Relaxed surfaces of Sc4RhIn (F-43m)

Miller indices refer to the conventional cell with roughly a = 12.5 Å. A slab's termination, or an adsorbate's site, needn't be the most stable one. Unless it was free, the lattice is the bulk crystal's, which may come from another functional.

A (111) slab (8 In, 8 Rh and 32 Sc atoms), relaxed in PBEsol with the first 20 atoms held:
48
Lattice="8.9404 0 0 -4.4702 7.7426 0 0 0 27.9763" pbc="T T F"
Sc 0 3.199 11.403
Sc -1.7 6.143 11.403
Sc 1.7 6.143 11.403
In 1.527 0.882 13.042
In 7.414 0.882 13.042
In 4.47 5.98 13.042
Rh 0 5.162 13.143
Sc 4.47 0.62 13.227
Sc 2.772 3.561 13.227
Sc 6.168 3.561 13.227
Sc 0 3.068 14.75
Sc -1.813 6.209 14.75
Sc 1.813 6.209 14.75
In 0 0 15.535
Sc 2.77 1.599 15.927
Sc 6.17 1.599 15.927
Sc 4.47 4.544 15.927
Rh -1.917 4.055 16.273
Rh 1.917 4.055 16.273
Rh 0 7.375 16.273
Sc 1.792 1.034 7.549
Sc 7.149 1.034 7.549
Sc 4.47 5.674 7.549
In 4.47 2.581 8.025
Sc -1.767 4.142 8.719
Sc 1.767 4.142 8.719
Sc 0 7.202 8.719
Rh 0 2.225 8.94
Rh -2.544 6.63 8.94
Rh 2.544 6.63 8.94
Sc 0 0 10.367
Sc 2.798 1.615 10.434
Sc 6.143 1.615 10.434
Sc 4.47 4.512 10.434
Sc 0 5.162 17.659
Sc 0 1.964 17.832
Sc -2.77 6.761 17.832
Sc 2.77 6.761 17.832
Sc 4.47 0.647 18.653
Sc 2.795 3.548 18.653
Sc 6.145 3.548 18.653
Sc 1.939 1.119 20.416
Sc 7.002 1.119 20.416
Rh 4.47 2.581 20.378
In 0 3.431 20.403
Sc 4.47 5.504 20.416
In -1.499 6.027 20.403
In 1.499 6.027 20.403

A (110) slab (12 In, 12 Rh and 48 Sc atoms), relaxed in PBEsol:
72
Lattice="8.9404 0 0 0 12.6437 0 0 0 29.7272" pbc="T T F"
In 0 8.533 7.52
Rh 4.47 7.571 8.075
Sc 1.899 6.492 8.772
Sc 7.042 6.492 8.772
Sc 2.783 9.402 8.841
Sc 6.158 9.402 8.841
Sc 0 11.344 8.776
In 2.961 4.198 10.306
In 5.979 4.198 10.306
Sc 1.817 1.297 10.39
Sc 7.124 1.297 10.39
Sc 0 8.619 10.379
Rh 1.952 11.304 10.415
Rh 6.989 11.304 10.415
Sc 4.47 7.072 10.485
Sc 4.47 11.848 10.549
Sc 0 4.009 10.646
In 4.47 2.092 11.816
Sc 1.736 6.302 12.111
Sc 7.205 6.302 12.111
Sc 2.757 9.454 12.142
Sc 6.184 9.454 12.142
Rh 0 1.419 12.178
Sc 0 11.367 12.175
Rh 4.47 7.671 13.04
Sc 4.47 5.006 13.063
Sc 2.781 0.02 13.152
Sc 6.16 0.02 13.152
Sc 1.706 3.122 13.203
Sc 7.235 3.122 13.203
In 0 8.392 13.335
Sc 0 0.758 14.864
Sc 4.47 2.375 14.864
Rh 2.569 4.973 14.864
Rh 6.371 4.973 14.864
Sc 0 5.516 14.864
Sc 2.601 7.612 14.864
Sc 6.339 7.612 14.864
Sc 4.47 10.257 14.864
In 1.516 10.588 14.864
In 7.424 10.588 14.864
In 0 8.392 16.392
Sc 1.706 3.122 16.524
Sc 7.235 3.122 16.524
Sc 2.781 0.02 16.575
Sc 6.16 0.02 16.575
Sc 4.47 5.006 16.664
Rh 4.47 7.671 16.687
Rh 0 1.419 17.549
Sc 1.736 6.302 17.616
Sc 7.205 6.302 17.616
Sc 2.757 9.454 17.585
Sc 6.184 9.454 17.585
Sc 0 11.367 17.552
In 4.47 2.092 17.911
Sc 0 4.009 19.082
Sc 4.47 7.072 19.242
Sc 4.47 11.848 19.178
Sc 1.817 1.297 19.337
Sc 7.124 1.297 19.337
Sc 0 8.619 19.349
Rh 1.952 11.304 19.312
Rh 6.989 11.304 19.312
In 2.961 4.198 19.421
In 5.979 4.198 19.421
Sc 2.783 9.402 20.886
Sc 6.158 9.402 20.886
Sc 1.899 6.492 20.955
Sc 7.042 6.492 20.955
Sc 0 11.344 20.951
Rh 4.47 7.571 21.652
In 0 8.533 22.207

A (331) slab (16 In, 16 Rh and 64 Sc atoms), relaxed in PBEsol with the first 39 atoms held:
96
Lattice="8.9404 0 0 4.4702 19.4852 0 0 0 26.431" pbc="T T F"
Sc 8.94 3.816 11.343
In 2.943 4.127 11.27
In 5.997 4.127 11.27
Sc 7.241 16.019 11.313
Sc 10.64 16.019 11.313
Sc 8.94 11.474 11.401
Sc 2.77 9.62 11.722
Sc 6.17 9.62 11.722
Sc 1.813 1.248 11.949
Sc 7.127 1.248 11.949
Sc 6.168 12.942 12.04
Sc 11.713 12.942 12.04
Sc 1.698 6.543 12.445
Sc 7.242 6.543 12.445
Sc 8.94 18.748 12.416
Rh 6.387 18.166 12.554
Rh 11.494 18.166 12.554
Rh 4.47 8.058 12.967
Sc 4.47 15.669 13.142
In 8.94 8.854 13.18
In 4.47 2.376 13.251
Sc 8.94 14.069 13.519
Sc 4.47 5.515 13.673
Rh 8.94 1.759 13.797
Sc 1.7 3.712 14.214
Sc 7.241 3.712 14.214
Sc 4.47 10.995 14.244
In 7.414 11.306 14.17
In 10.467 11.306 14.17
Sc 4.47 18.653 14.302
Sc 7.241 16.799 14.622
Sc 10.64 16.799 14.622
Sc 2.657 8.427 14.849
Sc 6.283 8.427 14.849
Sc 2.772 0.636 14.941
Sc 6.168 0.636 14.941
Sc 8.94 6.442 15.317
Sc 6.168 13.722 15.346
Sc 11.713 13.722 15.346
In 8.94 7.774 7.399
Sc 4.47 18.931 7.852
Sc 8.94 10.741 8.019
Rh 4.47 6.701 8.148
In 5.989 16.377 8.321
In 11.891 16.377 8.321
Sc 4.47 4.295 8.548
Sc 2.735 8.818 8.533
Sc 6.205 8.818 8.533
Sc 8.94 16.139 8.609
Sc 1.721 2.516 8.975
Sc 7.22 2.516 8.975
Sc 1.75 5.903 9.112
Sc 7.191 5.903 9.112
Sc 7.131 13.581 9.055
Sc 10.75 13.581 9.055
Sc 4.47 11.573 9.641
Rh 7.006 11.009 9.65
Rh 10.875 11.009 9.65
Sc 7.138 18.821 9.684
Sc 10.743 18.821 9.684
Rh 8.94 0.897 9.892
In 4.47 1.647 10.148
Sc 8.94 8.433 10.214
In 4.47 14.653 10.278
Sc 4.47 6.908 10.631
Rh 8.94 14.076 10.809
Sc 4.47 17.809 10.784
Rh 2.493 5.887 15.541
Rh 6.448 5.887 15.541
Rh 8.94 15.394 16.011
Sc 4.47 3.217 16.118
In 4.47 16.038 16.215
In 8.94 9.576 16.319
Sc 8.94 1.721 16.381
Sc 8.94 12.798 16.404
Rh 4.47 8.878 16.793
Sc 8.94 18.19 16.902
Sc 2.762 10.88 17.001
Sc 6.179 10.88 17.001
Sc 4.47 6.214 17.064
In 5.979 18.453 17.176
In 11.902 18.453 17.176
Sc 1.631 4.379 17.467
Sc 7.309 4.379 17.467
Sc 1.904 7.787 17.733
Sc 7.037 7.787 17.733
Sc 7.12 15.592 17.767
Sc 10.761 15.592 17.767
Rh 7.011 13.011 18.076
Rh 10.869 13.011 18.076
Sc 4.47 13.499 18.094
Sc 2.559 1.542 18.185
Sc 6.382 1.542 18.185
Rh 8.94 2.698 18.642
In 4.47 3.814 18.934
Sc 8.94 11.309 18.936

A (100) slab (8 In, 8 Rh and 32 Sc atoms), relaxed in PBEsol with the first 17 atoms held:
48
Lattice="8.9404 0 0 0 8.9404 0 0 0 26.8177" pbc="T T F"
Sc 4.47 4.47 11.207
Sc 2.77 1.7 11.966
Sc 6.17 1.7 11.966
Sc 2.77 7.241 11.966
Sc 6.17 7.241 11.966
Sc 0 0 12.726
In 0 2.943 13.046
In 0 5.997 13.046
Rh 4.47 2.554 13.772
Sc 2.657 4.47 13.845
Sc 6.283 4.47 13.845
Rh 4.47 6.387 13.772
Sc 4.47 0 14.37
Sc 1.698 1.698 15.127
Sc 7.242 1.698 15.127
Sc 1.698 7.242 15.127
Sc 7.242 7.242 15.127
Sc 1.623 0 7.563
Sc 7.317 0 7.563
Rh 0 2.028 7.633
Rh 0 6.913 7.633
Sc 0 4.47 8.131
Sc 2.735 2.699 8.801
Sc 6.206 2.699 8.801
Sc 2.735 6.242 8.801
Sc 6.206 6.242 8.801
Sc 4.47 0 9.599
Rh 1.959 0 10.089
Rh 6.982 0 10.089
Sc 0 1.799 10.108
Sc 0 7.142 10.108
In 1.534 4.47 10.871
In 7.406 4.47 10.871
Sc 0 4.47 15.877
Sc 4.47 2.612 16.388
Sc 4.47 6.329 16.388
Rh 2.565 4.47 16.588
Rh 6.376 4.47 16.588
Sc 0 0 17.272
In 2.933 0 17.264
In 6.007 0 17.264
Sc 1.733 2.729 18.183
Sc 7.208 2.729 18.183
Sc 1.733 6.211 18.183
Sc 7.208 6.211 18.183
Sc 4.47 4.47 18.833
In 4.47 1.472 19.445
In 4.47 7.468 19.445
